Relaxed point defects in Zr9N17Li17 (P3m1)

Each is one defect in a periodic cell, named by the atoms that it adds and removes. Nearby atoms may have rearranged, and its site needn't be the most stable one. Unless it was free, the lattice is the bulk crystal's, which may come from another functional.

One N vacancy (Li51N50Zr27, net moment 1 μB), relaxed in r2SCAN:
128
Lattice="9.8527 0 -5.4087 -4.9263 8.5327 -5.4087 4.9263 8.5327 5.4087" pbc="T T T"
Li 3.455 7.689 -8.637
Li 6.401 7.685 -8.64
Li 4.925 10.234 -8.637
Li 6.636 5.674 -7.519
Li 1.608 8.478 -7.502
Li 6.536 11.449 -7.517
N 8.206 4.743 -6.593
N 4.919 4.761 -6.643
N -0.003 7.593 -6.591
N 3.242 7.563 -6.577
N 6.616 7.558 -6.593
N 1.659 10.416 -6.636
N 8.192 10.421 -6.642
N 4.924 10.484 -6.58
N 6.57 13.273 -6.592
Zr 4.924 6.598 -5.607
Zr 3.237 9.517 -5.577
Zr 6.618 9.503 -5.601
Zr 3.28 3.816 -5.389
Zr 6.584 3.804 -5.354
Zr 8.194 6.639 -5.368
Zr 0.001 9.462 -5.367
Zr 9.861 9.464 -5.357
Zr 1.651 12.35 -5.386
Zr 8.189 12.338 -5.376
Zr 9.854 3.773 -5.343
Zr 1.663 6.649 -5.341
Zr -1.661 6.657 -5.337
Zr 4.925 12.292 -5.348
Zr 6.592 15.186 -5.347
N 8.2 2.832 -4.196
N 4.922 2.856 -4.201
N 3.3 5.695 -4.2
N 6.558 5.696 -4.206
N -1.652 8.544 -4.199
N 8.194 8.544 -4.209
N 1.653 8.553 -4.199
N -0.009 11.376 -4.201
N 3.285 11.353 -4.195
N 6.575 11.364 -4.2
N 9.853 11.376 -4.205
N 8.224 14.223 -4.201
N 0.002 5.691 -4.145
N 9.855 5.687 -4.15
N 4.905 14.233 -4.14
Li 3.256 1.884 -3.323
Li 6.616 1.86 -3.339
Li -1.625 4.759 -3.308
Li 1.63 4.753 -3.311
Li 4.912 4.817 -3.344
Li 8.246 4.771 -3.31
Li 11.471 4.758 -3.307
Li 9.833 7.541 -3.311
Li 0.01 7.559 -3.305
Li 6.481 7.633 -3.315
Li -1.701 10.398 -3.341
Li 1.693 10.408 -3.338
Li 8.145 10.408 -3.343
Li 11.554 10.397 -3.335
Li 0.002 13.305 -3.321
Li 3.305 13.254 -3.294
Li 6.54 13.283 -3.31
Li 9.847 13.334 -3.342
Li 4.947 16.113 -3.296
Li 3.502 7.674 -3.208
Li 4.959 10.196 -3.208
Li 1.6 2.908 -2.105
Li 4.94 2.857 -2.101
Li 8.235 2.916 -2.107
Li 6.621 5.59 -2.116
Li 3.216 5.683 -2.092
Li -1.588 8.475 -2.109
Li 1.612 8.478 -2.104
Li 8.316 8.54 -2.117
Li 11.425 8.477 -2.1
Li -0.001 11.361 -2.096
Li 3.323 11.423 -2.099
Li 6.539 11.441 -2.094
Li 9.856 11.374 -2.105
Li 1.725 14.226 -2.106
Li 8.128 14.221 -2.112
Li 0.004 5.68 -2.021
Li 9.84 5.696 -1.999
Li 4.92 14.234 -2.01
N -0.005 1.947 -1.164
N 3.263 1.891 -1.233
N 1.642 4.733 -1.183
N 8.203 4.742 -1.174
N 4.936 4.757 -1.222
N 3.246 7.55 -1.152
N 0.011 7.583 -1.187
N 9.843 7.591 -1.173
N 13.084 7.561 -1.166
N 1.667 10.416 -1.228
N 8.199 10.416 -1.224
N 11.51 10.424 -1.227
N 4.937 10.482 -1.151
N -0.002 13.295 -1.232
N 3.287 13.266 -1.184
N 6.571 13.281 -1.184
N 1.687 16.092 -1.172
Zr 1.675 0.972 -0.188
Zr 3.258 9.495 -0.168
Zr 13.084 9.506 -0.178
Zr 0.004 15.116 -0.182
Zr 4.845 6.565 -0.087
Zr 6.589 9.59 -0.086
Zr 3.264 3.785 0.027
Zr 9.836 9.465 0.022
Zr 1.66 12.325 0.039
Zr 1.63 6.65 0.062
Zr 8.234 6.623 0.125
Zr 4.907 12.332 0.065
N 1.645 2.828 1.211
N 3.313 5.703 1.217
N 6.549 5.698 1.201
N 1.638 8.539 1.219
N 8.19 8.547 1.201
N 11.51 8.545 1.215
N 6.57 11.348 1.215
N 3.275 11.378 1.219
N 1.62 14.229 1.207
Li 3.416 7.709 2.209
Li 6.385 7.69 2.151
Li 4.879 10.251 2.209
Li 3.212 5.688 3.307
Li 8.244 8.465 3.302
Li 3.298 11.46 3.318
